Relaxed point defects in ZnBeS2 (R3m)

Each is one defect in a periodic cell, named by the atoms that it adds and removes. Nearby atoms may have rearranged, and its site needn't be the most stable one. Unless it was free, the lattice is the bulk crystal's, which may come from another functional.

One S vacancy (Be12S23Zn12, charge +2), relaxed in r2SCAN:
47
Lattice="-7.2584 2.0953 -5.9561 -1.8146 -7.3336 -5.9561 -9.073 1.0477 5.9561" pbc="T T T"
S -9.061 -5.232 -9.534
Be -9.104 -3.121 -8.924
S -3.58 -6.251 -6.861
S -12.757 -3.097 -6.872
S -7.202 0.03 -6.859
S -9.079 -3.131 -6.848
S -5.437 -3.137 -6.847
Zn -10.915 -4.171 -6.011
Zn -7.26 -4.189 -5.994
Zn -9.056 -1.04 -5.964
Zn -3.658 -4.177 -5.906
Zn -5.447 -1.076 -5.904
Zn -12.656 -1.021 -5.915
Zn -14.186 -4.385 -5.772
Zn -7.573 1.919 -5.768
S -10.875 -4.2 -3.656
S -7.295 -4.21 -3.65
S -14.514 -4.188 -3.579
S -3.648 -4.197 -3.615
S -5.462 -1.062 -3.615
S -16.333 -1.045 -3.586
S -12.687 -1.041 -3.62
S -9.064 -1.039 -3.645
S -10.876 2.097 -3.643
Be -9.079 -5.243 -3.523
Be -12.672 -5.283 -2.991
Be -5.455 -5.264 -3.019
Be -14.479 -2.069 -2.97
Be -10.85 -2.075 -3.018
Be -7.288 -2.092 -3.013
Be -3.644 -2.103 -2.978
Be -9.089 1.037 -2.96
Be -5.44 1.008 -2.968
Be -12.666 1.067 -3.018
S -7.251 -2.171 -0.911
S -10.9 -2.15 -0.919
S -3.607 -2.082 -0.896
S -9.087 1.036 -0.882
S -5.437 1.038 -0.892
S -12.75 1.061 -0.918
Zn -7.254 -0.04 -0.054
Zn -10.921 -0.026 -0.025
Zn -3.617 0.011 -0.007
Zn -9.081 -2.776 0.178
S -10.903 -0.011 2.303
S -7.26 0.014 2.3
Be -9.095 -1.002 2.967

One S vacancy (Be12S23Zn12, charge -2), relaxed in r2SCAN:
47
Lattice="-7.2584 2.0953 -5.9561 -1.8146 -7.3336 -5.9561 -9.073 1.0477 5.9561" pbc="T T T"
S -9.048 -5.235 -9.494
Be -9.035 -3.139 -8.865
Zn -15.285 -3.778 -7.015
S -3.539 -6.291 -6.802
S -12.843 -3.216 -6.835
S -9.11 -3.082 -6.77
S -5.428 -3.104 -6.823
S -7.181 0.275 -6.774
Zn -7.264 -4.213 -6.034
Zn -12.736 -1.124 -5.959
Zn -8.964 -0.926 -5.951
Zn -10.974 -4.174 -5.889
S -7.198 -4.211 -3.74
S -14.522 -4.189 -3.621
S -10.816 -4.243 -3.556
S -3.607 -4.196 -3.608
S -12.668 -1.098 -3.624
S -5.447 -1.068 -3.61
S -9.045 -1.044 -3.619
S -10.856 2.07 -3.626
S -16.325 -1.009 -3.497
Be -8.885 -5.402 -3.071
Be -5.413 -5.245 -2.956
Be -14.518 -2.158 -2.957
Be -7.256 -2.161 -2.978
Be -3.622 -2.092 -2.968
Be -12.697 0.989 -2.968
Be -5.38 1.083 -2.952
Be -12.747 -5.188 -2.939
Be -10.855 -2.137 -2.929
Be -9.027 1.061 -2.943
S -7.401 -2.332 -0.889
S -3.642 -2.119 -0.867
S -9.075 1.047 -0.852
S -5.451 0.966 -0.858
S -12.727 1.171 -0.908
S -10.834 -2.094 -0.839
Zn -7.314 -0.194 -0.087
Zn -10.441 -5.775 0.043
Zn -12.687 -3.13 0.006
Zn -10.964 0.039 0.012
Zn -3.562 0.003 0.014
Zn -14.508 0.074 -0.012
Zn -9.247 -3.664 0.086
S -7.241 -0.106 2.205
S -10.896 0.013 2.351
Be -9.044 -1.024 3.037

One S vacancy (Be12S23Zn12, charge -3, atomic moments summing to 0.5 μB), relaxed in r2SCAN:
47
Lattice="-7.2584 2.0953 -5.9561 -1.8146 -7.3336 -5.9561 -9.073 1.0477 5.9561" pbc="T T T"
S -9.055 -5.237 -9.449
Be -9.024 -3.141 -8.872
Zn -15.423 -3.814 -6.974
S -3.457 -6.337 -6.76
S -12.901 -3.217 -6.841
S -9.128 -3.117 -6.777
S -5.393 -3.102 -6.824
S -7.243 0.179 -6.791
Zn -7.242 -4.19 -6.045
Zn -12.768 -1.125 -5.981
Zn -9.01 -0.977 -5.963
Zn -11.025 -4.152 -5.893
Zn -17.541 -3.789 -5.815
S -7.196 -4.182 -3.759
S -14.475 -4.203 -3.56
S -10.812 -4.218 -3.569
S -3.605 -4.198 -3.605
S -12.679 -1.09 -3.646
S -9.054 -1.034 -3.624
S -5.434 -1.046 -3.625
S -10.856 2.083 -3.625
S -16.313 -1.029 -3.528
Be -8.886 -5.335 -3.043
Be -5.44 -5.232 -2.95
Be -14.508 -2.158 -2.956
Be -7.245 -2.136 -2.991
Be -3.62 -2.09 -2.972
Be -12.703 1 -2.97
Be -12.71 -5.198 -2.89
Be -10.867 -2.115 -2.934
Be -9.034 1.073 -2.924
Be -5.362 1.091 -2.944
S -7.392 -2.267 -0.915
S -10.849 -2.063 -0.854
S -3.664 -2.116 -0.872
S -12.725 1.174 -0.92
S -5.423 0.979 -0.843
S -9.081 1.058 -0.84
Zn -7.302 -0.16 -0.069
Zn -9.266 -3.684 -0.043
Zn -12.657 -3.163 -0.001
Zn -10.981 0.046 -0.007
Zn -3.525 0.013 0.008
Zn -14.509 0.092 -0.032
S -7.247 -0.088 2.221
S -10.897 0.005 2.347
Be -9.053 -1.066 3.034

One Zn vacancy (Be12S24Zn11, charge -2), loosely relaxed in r2SCAN:
47
Lattice="-7.2584 2.0953 -5.9561 -1.8146 -7.3336 -5.9561 -9.073 1.0477 5.9561" pbc="T T T"
S -9.075 -5.244 -9.589
Be -9.064 -3.236 -8.947
S -12.72 -3.157 -6.853
S -3.485 -6.376 -6.844
S -9.062 -3.115 -6.838
S -5.419 -3.135 -6.847
S -7.258 0.161 -6.845
Zn -14.622 -4.156 -5.981
Zn -7.248 -4.189 -5.964
Zn -8.984 -0.973 -6
Zn -5.533 -0.989 -6.011
Zn -10.881 -4.174 -5.948
S -3.628 -4.204 -3.653
S -5.457 -1.041 -3.653
S -14.524 -4.188 -3.641
S -10.886 -4.179 -3.641
S -7.253 -4.19 -3.638
S -16.334 -1.059 -3.635
S -12.701 -1.051 -3.644
S -9.064 -1.039 -3.646
S -10.876 2.096 -3.642
Be -5.427 -5.239 -2.996
Be -14.536 -2.108 -2.982
Be -10.866 -2.094 -2.987
Be -7.251 -2.084 -2.995
Be -3.643 -2.102 -2.999
Be -12.691 1.06 -2.989
Be -8.99 1.095 -2.987
Be -5.513 1.1 -2.99
Be -12.721 -5.238 -2.911
Be -9.06 -5.231 -2.905
S -9.186 -5.299 -0.883
S -10.878 -2.092 -0.897
S -7.275 -2.103 -0.896
S -3.634 -2.097 -0.903
S -12.696 1.049 -0.9
S -5.411 1.037 -0.881
S -9.071 1.051 -0.875
Zn -12.688 -3.26 -0.055
Zn -9.089 -3.249 -0.019
Zn -5.445 -3.147 -0.011
Zn -10.901 -0.004 0.012
Zn -7.243 0.002 0.007
Zn -3.516 0.039 -0.038
S -10.908 -0.013 2.314
S -7.246 -0.006 2.314
Be -9.075 -1.069 3.043

One Zn vacancy (Be12S24Zn11, charge -1, atomic moments summing to 0.7 μB), relaxed in r2SCAN:
47
Lattice="-7.2584 2.0953 -5.9561 -1.8146 -7.3336 -5.9561 -9.073 1.0477 5.9561" pbc="T T T"
S -9.063 -5.236 -9.587
Be -9.072 -3.231 -8.935
S -7.214 0.197 -6.851
S -3.439 -6.348 -6.848
S -12.743 -3.146 -6.848
S -9.067 -3.079 -6.825
S -5.431 -3.142 -6.843
Zn -3.625 -4.281 -5.99
Zn -14.607 -4.196 -5.953
Zn -10.889 -4.174 -5.961
Zn -7.27 -4.198 -5.968
Zn -12.694 -1.043 -5.952
Zn -5.521 -1.006 -6.001
Zn -8.971 -0.94 -5.981
S -10.894 -4.179 -3.654
S -14.529 -4.196 -3.627
S -7.283 -4.207 -3.633
S -3.639 -4.209 -3.64
S -16.341 -1.059 -3.624
S -12.699 -1.05 -3.636
S -5.464 -1.051 -3.646
S -9.059 -1.034 -3.642
S -10.866 2.098 -3.639
Be -9.107 -5.261 -2.978
Be -5.445 -5.243 -2.999
Be -14.537 -2.11 -2.983
Be -10.867 -2.09 -2.993
Be -7.262 -2.097 -2.999
Be -3.645 -2.106 -3.009
Be -12.686 1.058 -2.998
Be -8.987 1.094 -2.993
Be -5.516 1.087 -2.982
Be -12.713 -5.238 -2.929
S -9.183 -5.306 -0.901
S -10.883 -2.083 -0.899
S -7.283 -2.134 -0.892
S -3.619 -2.088 -0.903
S -12.696 1.044 -0.905
S -5.384 1.022 -0.873
S -9.057 1.054 -0.882
Zn -9.124 -3.225 0.009
Zn -10.886 0.009 0.011
Zn -7.239 -0.012 -0.011
Zn -3.49 0.037 -0.021
S -10.908 -0.014 2.313
S -7.25 -0.015 2.298
Be -9.075 -1.06 3.024

One interstitial S atom (Be12S25Zn12, charge -2), relaxed in r2SCAN:
49
Lattice="-7.2584 2.0953 -5.9561 -1.8146 -7.3336 -5.9561 -9.073 1.0477 5.9561" pbc="T T T"
S -9.002 -5.195 -9.572
Be -9.048 -3.12 -8.944
S -9.055 -3.125 -6.877
S -3.7 -6.348 -6.805
S -12.747 -3.186 -6.82
S -5.48 -3.166 -6.837
S -7.34 -0.035 -6.804
Zn -3.656 -4.217 -5.968
Zn -5.475 -1.064 -5.958
Zn -14.579 -4.224 -5.947
Zn -7.295 -4.212 -5.885
Zn -10.88 -4.132 -5.886
Zn -9.151 -1.076 -5.865
Zn -7.294 2.074 -5.94
Zn -12.841 -1.132 -5.819
S -10.531 -3.676 -3.716
S -3.724 -4.348 -3.627
S -14.501 -4.247 -3.628
S -7.178 -4.145 -3.614
S -5.627 -1.054 -3.621
S -16.366 -1.006 -3.63
S -9.037 -0.876 -3.563
S -10.725 2.04 -3.563
S -12.721 -1.061 -3.537
Be -9.359 -5.402 -3.022
Be -5.493 -5.3 -2.971
Be -7.337 -2.108 -2.965
Be -5.416 1.056 -2.987
Be -4.083 -2.361 -2.87
Be -14.529 -2.104 -2.949
Be -10.814 -1.887 -2.932
Be -12.486 1.002 -2.928
Be -8.929 1.132 -2.91
S -9.121 -5.263 -0.897
S -7.315 -2.113 -0.858
S -5.42 1.052 -0.918
S -3.788 -2.189 -0.773
S -10.913 -2.033 -0.818
S -12.664 0.998 -0.815
S -9.011 1.08 -0.826
Zn -9.137 -3.175 0.009
Zn -3.691 -0.056 0.093
Zn -7.202 -0.022 0.082
Zn -10.835 0.035 0.229
S -6.648 0.038 2.254
S -11.562 -0.392 2.433
S -9.269 0.939 2.43
Be -11.088 1.599 3.047
Be -9.594 -0.97 3.05

One interstitial S atom (Be12S25Zn12, charge -1, atomic moments summing to 0.7 μB), relaxed in r2SCAN:
49
Lattice="-7.2584 2.0953 -5.9561 -1.8146 -7.3336 -5.9561 -9.073 1.0477 5.9561" pbc="T T T"
S -9.065 -5.223 -9.558
Be -9.01 -3.125 -8.966
S -9.018 -3.115 -6.907
S -12.745 -3.214 -6.788
S -5.482 -3.17 -6.821
S -7.291 0.03 -6.844
S -3.774 -6.359 -6.727
Zn -10.842 -4.161 -5.998
Zn -1.868 -7.322 -5.925
Zn -14.577 -4.258 -5.901
Zn -7.287 -4.231 -5.902
Zn -3.679 -4.222 -5.933
Zn -12.806 -1.137 -5.851
Zn -5.506 -1.071 -5.937
Zn -9.104 -1.044 -5.934
S -10.294 -3.62 -3.845
S -14.589 -4.275 -3.585
S -3.702 -4.346 -3.606
S -7.176 -4.247 -3.598
S -16.315 -1.052 -3.634
S -12.731 -1.114 -3.554
S -5.567 -1.1 -3.608
S -9.026 -0.905 -3.6
S -10.878 2.012 -3.543
Be -9.11 -5.265 -2.98
Be -7.306 -2.128 -2.966
Be -5.5 1.012 -2.953
Be -5.467 -5.335 -2.937
Be -3.914 -2.338 -2.903
Be -14.573 -2.137 -2.944
Be -10.842 -1.909 -2.917
Be -12.639 0.943 -2.921
Be -9.018 1.095 -2.919
S -9.1 -5.27 -0.875
S -7.3 -2.14 -0.876
S -5.487 1.009 -0.866
S -3.752 -2.195 -0.806
S -10.913 -2.115 -0.842
S -12.721 0.984 -0.829
S -9.085 1.026 -0.827
Zn -9.101 -3.188 0.04
Zn -7.279 -0.056 0.061
Zn -3.746 -0.098 0.121
Zn -10.927 -0.036 0.138
S -7.023 -0.129 2.339
S -11.332 -0.344 2.396
S -9.395 1.455 2.463
Be -9.094 -0.677 3
Be -11.256 1.701 3.126

One interstitial Zn atom (Be12S24Zn13, charge +2), loosely relaxed in r2SCAN:
49
Lattice="-7.2584 2.0953 -5.9561 -1.8146 -7.3336 -5.9561 -9.073 1.0477 5.9561" pbc="T T T"
S -9.07 -5.238 -9.56
Be -9.058 -3.142 -8.93
S -9.063 -3.168 -6.852
S -3.631 -6.208 -6.827
S -5.466 -3.154 -6.84
S -12.69 -3.137 -6.836
S -7.197 -0.038 -6.828
Zn -14.503 -4.176 -5.941
Zn -10.891 -4.185 -5.944
Zn -7.269 -4.198 -5.905
Zn -18.022 -4.115 -5.859
Zn -3.643 -4.047 -5.865
Zn -5.334 -1.128 -5.864
Zn -9.072 -1.183 -5.837
Zn -12.831 -1.123 -5.848
S -14.531 -4.172 -3.634
S -10.88 -4.181 -3.638
S -7.266 -4.196 -3.612
S -3.645 -4.212 -3.599
S -16.322 -1.07 -3.633
S -5.468 -1.053 -3.598
S -12.7 -1.048 -3.583
S -9.078 -1.049 -3.58
S -10.89 2.089 -3.58
Be -12.705 -5.093 -3.05
Be -9.07 -5.238 -2.988
Be -5.473 -5.239 -2.961
Be -3.738 -2.161 -3.01
Be -14.507 -2.09 -2.975
Be -10.889 -2.108 -2.974
Be -7.272 -2.121 -2.958
Be -12.714 1.051 -2.975
Be -9.062 1.053 -2.968
Be -5.434 1.057 -2.974
Zn -1.805 -1.034 -1.472
S -9.039 -5.216 -0.905
S -10.882 -2.125 -0.885
S -7.244 -2.082 -0.877
S -12.732 1.069 -0.885
S -9.05 1.066 -0.889
S -5.462 1.067 -0.896
S -3.674 -2.12 -0.847
Zn -10.886 0.006 -0.184
Zn -9.051 -3.132 0.015
Zn -7.261 0.004 0.013
Zn -3.748 0.074 0.122
S -10.901 -0.01 2.238
S -7.246 0.001 2.318
Be -8.95 -1.124 2.907

One interstitial Zn atom (Be12S24Zn13, charge +1, atomic moments summing to 0.5 μB), loosely relaxed in r2SCAN:
49
Lattice="-7.2584 2.0953 -5.9561 -1.8146 -7.3336 -5.9561 -9.073 1.0477 5.9561" pbc="T T T"
S -9.048 -5.224 -9.581
Be -9.061 -3.131 -8.923
S -3.62 -6.209 -6.817
S -12.717 -3.162 -6.827
S -5.471 -3.163 -6.813
S -9.062 -3.148 -6.844
S -7.177 -0.039 -6.812
Zn -10.892 -4.177 -5.953
Zn -14.527 -4.2 -5.934
Zn -7.275 -4.198 -5.903
Zn -18.05 -4.141 -5.89
Zn -3.627 -4.067 -5.857
Zn -9.087 -1.137 -5.854
Zn -5.325 -1.115 -5.856
Zn -12.894 -1.151 -5.808
S -14.525 -4.179 -3.625
S -10.875 -4.183 -3.646
S -7.258 -4.191 -3.608
S -3.633 -4.182 -3.572
S -16.328 -1.059 -3.625
S -5.437 -1.056 -3.571
S -9.071 -1.046 -3.588
S -10.887 2.097 -3.589
S -12.734 -1.065 -3.548
Be -12.692 -5.14 -3.052
Be -9.063 -5.232 -2.988
Be -5.457 -5.235 -2.95
Be -10.895 -2.107 -2.977
Be -7.262 -2.109 -2.951
Be -12.717 1.048 -2.977
Be -9.043 1.066 -3.005
Be -5.426 1.052 -2.969
Be -14.519 -2.095 -2.942
Be -3.678 -2.125 -2.919
Zn -1.872 -1.09 -1.539
S -8.991 1.099 -0.951
S -9.049 -5.219 -0.904
S -10.89 -2.107 -0.905
S -7.288 -2.091 -0.872
S -12.714 1.06 -0.905
S -5.445 1.064 -0.89
S -3.783 -2.18 -0.733
Zn -10.819 0.044 -0.23
Zn -9.093 -3.136 0.022
Zn -7.251 -0.001 0
Zn -3.718 0.038 0.101
S -10.843 0.026 2.112
S -7.246 0.009 2.309
Be -8.982 -1.088 2.907

S in place of one Zn atom (Be12S25Zn11, charge +2), loosely relaxed in r2SCAN:
48
Lattice="-7.2584 2.0953 -5.9561 -1.8146 -7.3336 -5.9561 -9.073 1.0477 5.9561" pbc="T T T"
S -9.067 -5.236 -9.324
Be -9.076 -3.156 -8.882
S -3.558 -6.324 -6.942
S -7.258 0.077 -6.934
S -12.753 -3.135 -6.846
S -9.037 -3.062 -6.8
S -5.454 -3.145 -6.835
Zn -10.886 -4.159 -6.014
Zn -14.483 -4.252 -5.901
Zn -7.282 -4.204 -5.93
Zn -3.626 -4.126 -5.881
Zn -5.389 -1.071 -5.875
Zn -12.704 -1.042 -5.938
Zn -9.143 -1.018 -5.845
S -10.898 -4.181 -3.69
S -14.519 -4.192 -3.612
S -7.282 -4.206 -3.625
S -3.64 -4.212 -3.602
S -16.337 -1.048 -3.612
S -12.703 -1.048 -3.631
S -9.074 -1.031 -3.58
S -5.467 -1.049 -3.598
S -10.873 2.086 -3.582
Be -12.679 -5.253 -3.164
Be -9.1 -5.253 -3.181
Be -5.466 -5.251 -2.979
Be -14.494 -2.08 -2.989
Be -10.895 -2.088 -3.001
Be -7.281 -2.111 -2.981
Be -3.648 -2.108 -2.988
Be -12.699 1.038 -3.001
Be -9.047 1.061 -2.903
Be -5.454 1.05 -2.927
S -9.131 -5.274 -1.013
S -10.904 -2.118 -0.906
S -7.28 -2.14 -0.893
S -3.624 -2.09 -0.897
S -12.73 1.042 -0.906
S -9.068 1.045 -0.834
S -5.352 1.039 -0.846
Zn -7.222 -0.015 -0.051
Zn -10.897 -0.007 -0.027
Zn -9.107 -3.084 0.058
Zn -3.632 -0.07 0.107
S -10.913 -0.017 2.282
S -7.255 -0.013 2.271
Be -9.073 -1.02 2.8
S -9.057 1.059 5.688

S in place of one Zn atom (Be12S25Zn11, charge +1, atomic moments summing to 0.7 μB), relaxed in r2SCAN:
48
Lattice="-7.2584 2.0953 -5.9561 -1.8146 -7.3336 -5.9561 -9.073 1.0477 5.9561" pbc="T T T"
S -9.085 -5.25 -9.401
Be -9.076 -3.204 -8.896
S -3.682 -6.296 -6.931
S -5.43 -3.135 -6.853
S -7.294 -0.043 -6.928
S -12.705 -3.138 -6.845
S -9.051 -3.087 -6.805
Zn -10.875 -4.181 -5.964
Zn -7.257 -4.185 -5.957
Zn -14.474 -4.221 -5.925
Zn -3.627 -4.166 -5.889
Zn -5.423 -1.056 -5.891
Zn -12.713 -1.047 -5.939
Zn -9.142 -1.037 -5.849
S -7.247 -4.186 -3.654
S -14.537 -4.189 -3.637
S -10.895 -4.187 -3.644
S -3.628 -4.211 -3.605
S -16.341 -1.067 -3.631
S -12.703 -1.05 -3.63
S -9.074 -1.041 -3.578
S -5.459 -1.038 -3.606
S -10.88 2.089 -3.577
Be -12.721 -5.239 -3.101
Be -9.05 -5.227 -3.106
Be -5.447 -5.24 -2.981
Be -14.503 -2.089 -2.999
Be -10.891 -2.092 -2.98
Be -7.26 -2.099 -2.982
Be -3.649 -2.108 -2.981
Be -12.7 1.041 -2.983
Be -9.029 1.07 -2.91
Be -5.493 1.072 -2.938
S -8.975 -5.18 -1.001
S -10.901 -2.117 -0.886
S -7.262 -2.101 -0.89
S -3.631 -2.095 -0.886
S -12.731 1.046 -0.889
S -9.085 1.039 -0.83
S -5.382 1.043 -0.847
Zn -9.08 -3.091 0.041
Zn -10.91 -0.008 0
Zn -7.24 0.006 -0.008
Zn -3.654 -0.062 0.108
S -10.917 -0.018 2.307
S -7.258 -0.01 2.311
Be -9.082 -1.064 2.858
S -9.067 1.053 5.445

S in place of one Be atom (Be11S25Zn12, charge +2), relaxed in r2SCAN:
48
Lattice="-7.2584 2.0953 -5.9561 -1.8146 -7.3336 -5.9561 -9.073 1.0477 5.9561" pbc="T T T"
S -9.078 -5.246 -9.604
Be -9.07 -3.169 -8.943
S -3.658 -6.27 -6.863
S -12.7 -3.113 -6.868
S -5.411 -3.126 -6.887
S -7.263 -0.042 -6.862
S -9.057 -3.152 -6.846
Zn -10.889 -4.191 -6.028
Zn -7.214 -4.17 -6.003
Zn -14.395 -4.265 -5.946
Zn -3.638 -4.184 -5.946
Zn -9.094 -1.065 -5.942
Zn -5.444 -1.059 -5.947
Zn -7.431 1.991 -5.925
S -14.557 -4.179 -3.667
S -11.141 -4.11 -3.683
S -6.949 -4.023 -3.708
S -16.333 -1.089 -3.672
S -12.686 -1.038 -3.659
S -3.564 -4.194 -3.644
S -9.052 -1.055 -3.632
S -5.412 -1.001 -3.645
S -10.873 2.109 -3.634
Be -12.83 -5.292 -2.973
S -9.137 -5.302 -3.004
Be -5.316 -5.233 -2.998
Be -14.501 -2.088 -3
Be -3.627 -2.1 -2.992
Be -10.876 -1.987 -2.972
Be -7.189 -2.001 -2.994
Be -12.582 0.994 -2.967
Be -9.076 1.038 -2.997
Be -5.465 1.054 -2.987
S -9.113 -5.279 -0.964
S -10.896 -2.098 -0.911
S -7.223 -2.106 -0.906
S -3.604 -2.082 -0.912
S -12.703 1.031 -0.91
S -9.087 1.042 -0.904
S -5.439 1.059 -0.891
Zn -7.262 0.009 -0.078
Zn -5.392 -3.12 -0.011
Zn -9.067 -3.014 0
Zn -10.892 -0.008 0.009
Zn -3.647 -0.007 0.012
S -7.307 -0.237 2.284
S -10.91 -0.017 2.313
Be -9.191 -1.135 2.988

S in place of one Be atom (Be11S25Zn12, charge -2), loosely relaxed in r2SCAN:
48
Lattice="-7.2584 2.0953 -5.9561 -1.8146 -7.3336 -5.9561 -9.073 1.0477 5.9561" pbc="T T T"
S -9.082 -5.266 -9.553
Be -9.158 -3.228 -8.865
S -12.69 -3.095 -6.867
S -5.409 -3.048 -6.876
S -3.623 -6.213 -6.823
S -9.109 -3.151 -6.775
S -7.366 0.051 -6.741
Zn -14.568 -4.075 -5.977
Zn -7.209 -4.125 -5.936
Zn -9.144 -1.054 -5.86
Zn -10.95 -4.161 -5.837
S -14.517 -4.094 -3.651
S -7.024 -4.041 -3.698
S -5.432 -0.94 -3.67
S -11.021 -4.102 -3.599
S -3.585 -4.13 -3.604
S -16.523 -1.208 -3.554
S -9.076 -1.053 -3.576
S -12.633 -0.969 -3.62
S -10.681 2.152 -3.621
Be -12.724 -5.084 -2.969
Be -5.376 -5.107 -3
Be -10.929 -2.11 -2.97
Be -7.178 -2.079 -3.022
Be -14.522 -2.003 -2.992
Be -3.696 -2.016 -2.965
Be -5.387 1.14 -3.026
Be -12.513 1.239 -3.02
Be -9.009 1.027 -2.93
S -5.346 1.138 -0.97
S -9.082 -5.159 -0.882
S -7.235 -2.051 -0.943
S -3.657 -2.054 -0.866
S -12.668 1.135 -0.908
S -10.872 -2.033 -0.85
S -9.042 1.079 -0.827
Zn -14.518 0.103 -0.054
Zn -10.833 -6.169 0.028
Zn -12.693 -3.073 0.033
Zn -9.061 -3.135 0.049
Zn -5.479 -3.12 0.034
Zn -3.599 0.048 0.028
Zn -7.15 0.076 -0.049
Zn -10.89 0.05 0.053
S -7.822 -1.072 2.13
S -6.596 0.585 2.217
S -11.044 0.076 2.371
Be -9.49 -1.166 3.137

S in place of one Be atom (Be11S25Zn12, charge -4), loosely relaxed in r2SCAN:
48
Lattice="-7.2584 2.0953 -5.9561 -1.8146 -7.3336 -5.9561 -9.073 1.0477 5.9561" pbc="T T T"
S -9.148 -5.243 -9.582
Be -8.983 -3.187 -8.948
S -12.88 -3.208 -6.925
S -9.117 -3.18 -6.862
S -3.679 -6.337 -6.849
S -5.42 -3.149 -6.829
S -7.351 -0.053 -6.769
Zn -11.026 -4.157 -5.952
Zn -1.817 -7.322 -5.949
Zn -14.646 -4.223 -5.912
Zn -7.253 -4.187 -5.897
Zn -9.17 -1.112 -5.93
Zn -5.471 -1.039 -5.937
S -8.115 -5.171 -4.112
S -3.203 -4.165 -3.757
S -11.111 -4.09 -3.689
S -5.417 -0.701 -3.681
S -10.982 1.998 -3.659
S -14.517 -4.15 -3.617
S -16.277 -1.194 -3.592
S -12.673 -1.138 -3.641
S -9.086 -1.051 -3.618
S -6.016 -3.399 -3.43
Be -6.367 -5.368 -3.071
Be -12.674 -5.248 -3.015
Be -10.917 -2.164 -3.006
Be -14.459 -2.111 -2.968
Be -9.126 1.043 -2.951
Be -5.432 1.213 -3.046
Be -4.249 -2.559 -2.939
Be -7.122 -1.809 -2.856
Be -12.759 0.86 -2.941
S -5.426 1.078 -1.033
S -9.123 -5.244 -0.863
S -3.738 -2.189 -0.914
S -10.859 -2.11 -0.92
S -9.046 1.057 -0.854
S -7.309 -1.863 -0.763
S -12.657 0.976 -0.831
Zn -12.661 -3.188 -0.002
Zn -9.032 -3.187 0.014
Zn -5.618 -3.202 -0.037
Zn -3.73 -0.053 -0.046
Zn -10.825 -0.046 0.101
Zn -7.164 0.381 0.434
S -10.764 0.039 2.349
S -7.331 -0.55 2.52
Be -9.135 -1.21 3.037

S in place of one Be atom (Be11S25Zn12, charge -1, atomic moments summing to 0.7 μB), loosely relaxed in r2SCAN:
48
Lattice="-7.2584 2.0953 -5.9561 -1.8146 -7.3336 -5.9561 -9.073 1.0477 5.9561" pbc="T T T"
S -9.093 -5.259 -9.568
Be -9.08 -3.19 -8.906
S -12.697 -3.128 -6.867
S -5.413 -3.09 -6.871
S -3.644 -6.261 -6.828
S -9.087 -3.163 -6.811
S -7.315 0.003 -6.842
Zn -1.823 -7.317 -5.945
Zn -10.93 -4.165 -5.854
Zn -3.623 -4.165 -5.936
Zn -14.509 -4.136 -5.877
Zn -7.221 -4.139 -5.935
Zn -12.705 -1.063 -5.902
Zn -9.117 -1.059 -5.924
S -6.923 -3.989 -3.702
S -3.534 -4.154 -3.62
S -14.553 -4.147 -3.575
S -11.051 -4.118 -3.615
S -16.397 -1.124 -3.629
S -9.079 -1.051 -3.624
S -12.666 -1.005 -3.618
S -5.425 -0.948 -3.637
S -10.792 2.153 -3.643
S -8.437 -6.157 -3.306
Be -12.725 -5.138 -2.975
Be -5.322 -5.142 -3.002
Be -10.96 -2.125 -3.01
Be -14.459 -2.043 -2.994
Be -7.195 -2.045 -3.026
Be -3.65 -2.049 -2.979
Be -9.074 1.036 -2.986
Be -5.446 1.103 -2.95
Be -12.7 1.425 -2.921
S -7.247 -2.149 -0.952
S -10.891 -2.068 -0.892
S -3.654 -2.079 -0.888
S -12.711 1.113 -0.864
S -9.117 1.088 -0.891
S -9.069 -5.25 -0.805
S -5.475 1.069 -0.84
Zn -7.337 -0.05 -0.147
Zn -9.094 -3.143 -0.016
Zn -14.536 0.045 -0.007
Zn -10.916 0.01 0.013
Zn -3.636 0.013 0.012
S -7.516 -0.633 2.12
S -10.969 0.035 2.334
Be -9.328 -1.169 3.004

S in place of one Be atom (Be11S25Zn12, charge -3, atomic moments summing to 0.7 μB), loosely relaxed in r2SCAN:
48
Lattice="-7.2584 2.0953 -5.9561 -1.8146 -7.3336 -5.9561 -9.073 1.0477 5.9561" pbc="T T T"
S -9.13 -5.224 -9.519
Be -8.925 -3.15 -8.896
S -12.856 -3.23 -6.873
S -3.694 -6.328 -6.838
S -9.06 -3.2 -6.79
S -5.459 -3.174 -6.82
S -7.326 -0.005 -6.836
Zn -9.136 -1.084 -5.978
Zn -5.492 -1.052 -5.964
Zn -14.666 -4.216 -5.865
Zn -10.98 -4.171 -5.941
Zn -7.318 2.093 -5.87
Zn -7.299 -4.279 -5.712
S -8.048 -5.093 -3.682
S -3.163 -4.159 -3.739
S -11.108 -4.079 -3.687
S -9.075 -1.047 -3.655
S -5.417 -0.715 -3.669
S -10.947 2.007 -3.66
S -14.54 -4.141 -3.569
S -5.99 -3.466 -3.58
S -16.236 -1.089 -3.582
S -12.689 -1.084 -3.641
Be -12.688 -5.22 -3.008
Be -4.173 -2.498 -2.995
Be -10.917 -2.141 -3.02
Be -7.129 -1.876 -2.966
Be -12.75 0.946 -3.007
Be -9.112 1.045 -2.97
Be -5.447 1.208 -2.966
Be -6.195 -5.42 -2.944
Be -14.464 -2.087 -2.946
S -3.741 -2.194 -0.943
S -10.88 -2.08 -0.931
S -7.338 -2.092 -0.901
S -12.72 1.015 -0.889
S -5.478 1.041 -0.907
S -9.097 1.053 -0.892
S -9.181 -5.283 -0.771
Zn -12.674 -3.169 0.001
Zn -5.567 -3.226 -0.011
Zn -3.706 -0.076 -0.037
Zn -7.29 -0.016 0.046
Zn -9.138 -3.221 0.05
Zn -10.898 -0.013 0.063
S -7.283 -0.315 2.292
S -10.805 0.075 2.321
Be -9.1 -1.057 2.963
